Relaxed point defects in PoO2 (Pbca)

Each is one defect in a periodic cell, named by the atoms that it adds and removes. Nearby atoms may have rearranged, and its site needn't be the most stable one. Unless it was free, the lattice is the bulk crystal's, which may come from another functional.

Po in place of one O atom (O63Po33, charge -3, atomic moments summing to 0.7 μB), relaxed in r2SCAN:
96
Lattice="0 -11.7288 0 0 -5.8644 10.833 -11.4173 -5.8644 0" pbc="T T T"
O -9.451 -15.526 0.429
O -10.404 -12.385 0.375
O -3.895 -9.733 0.363
O -10.595 -6.941 0.401
O -4.793 -6.629 0.408
O -4.917 -12.645 0.473
O -9.271 -9.664 0.51
O -3.631 -3.867 0.575
Po -11.32 -16.882 1.432
Po -2.996 -13.822 1.508
Po -5.556 -10.912 1.499
Po -11.046 -10.664 1.492
Po -3.23 -8.023 1.472
Po -8.651 -7.864 1.505
Po -5.521 -4.943 1.501
Po -8.84 -13.861 1.604
O -1.595 -9.734 1.956
O -7.101 -6.145 2.259
O -7.094 -14.856 2.373
O -1.315 -12.235 2.398
O -7.138 -9.013 2.445
O -1.441 -3.164 2.441
O -7.144 -11.965 2.453
O -1.267 -5.834 2.538
O -9.861 -11.78 2.914
Po -0.609 -7.937 2.899
O -4.302 -12.042 2.985
O -10.027 -9.033 3.01
O -4.234 -6.051 2.962
O -9.907 -17.99 3.094
O -9.752 -15.195 3.112
O -4.295 -14.864 3.074
O -4.253 -9.101 3.133
Po -8.456 -16.729 3.886
Po -5.879 -13.765 3.928
Po -0.188 -13.778 3.957
Po -2.658 -10.962 3.958
Po -8.302 -10.77 3.965
Po -5.866 -7.9 4.025
Po -2.701 -4.923 3.958
O -2.2 -12.864 4.846
O -6.523 -15.502 4.966
O -7.665 -12.512 4.995
O -0.827 -10.345 4.964
O -6.419 -9.677 4.962
O -7.69 -6.933 4.968
O -2.354 -6.674 4.952
O -0.799 -3.84 4.988
Po -11.095 -13.051 5.663
O -9.383 -16.783 5.835
O -3.674 -10.941 5.875
O -10.62 -19.619 5.973
O -3.734 -16.548 6.015
O -4.91 -13.723 5.953
O -4.936 -7.754 5.974
O -9.12 -10.576 6.065
Po -0.012 -9.905 6.776
Po -8.67 -18.508 6.873
Po -5.568 -15.508 6.919
Po -3.036 -12.685 6.885
Po -11.226 -9.649 6.94
Po -3.104 -6.627 6.943
Po -8.606 -12.457 6.983
Po -5.508 -9.615 6.997
O -7.152 -17.333 7.746
O -1.393 -11.55 7.72
O -1.581 -8.75 7.739
O -7.163 -14.356 7.797
O -1.412 -14.449 7.794
O -6.862 -11.286 7.783
O -7.116 -8.506 7.771
O -1.513 -5.545 7.841
O -9.975 -17.357 8.446
O -9.997 -20.258 8.526
O -4.358 -17.302 8.521
O -4.258 -14.408 8.464
O -4.2 -11.524 8.453
O -9.97 -14.336 8.56
O -9.93 -11.431 8.621
O -4.342 -8.556 8.618
Po -2.685 -15.53 9.339
Po -8.411 -15.449 9.318
Po -5.823 -12.524 9.329
Po -0.091 -6.82 9.28
Po -5.925 -18.451 9.37
Po -0.096 -12.528 9.384
Po -2.659 -9.703 9.363
Po -8.41 -9.605 9.393
O -0.789 -10.768 10.287
O -7.748 -19.629 10.422
O -0.842 -16.856 10.375
O -6.609 -16.747 10.4
O -7.654 -13.761 10.391
O -2.07 -13.813 10.389
O -6.515 -10.807 10.367
O -1.967 -7.982 10.367
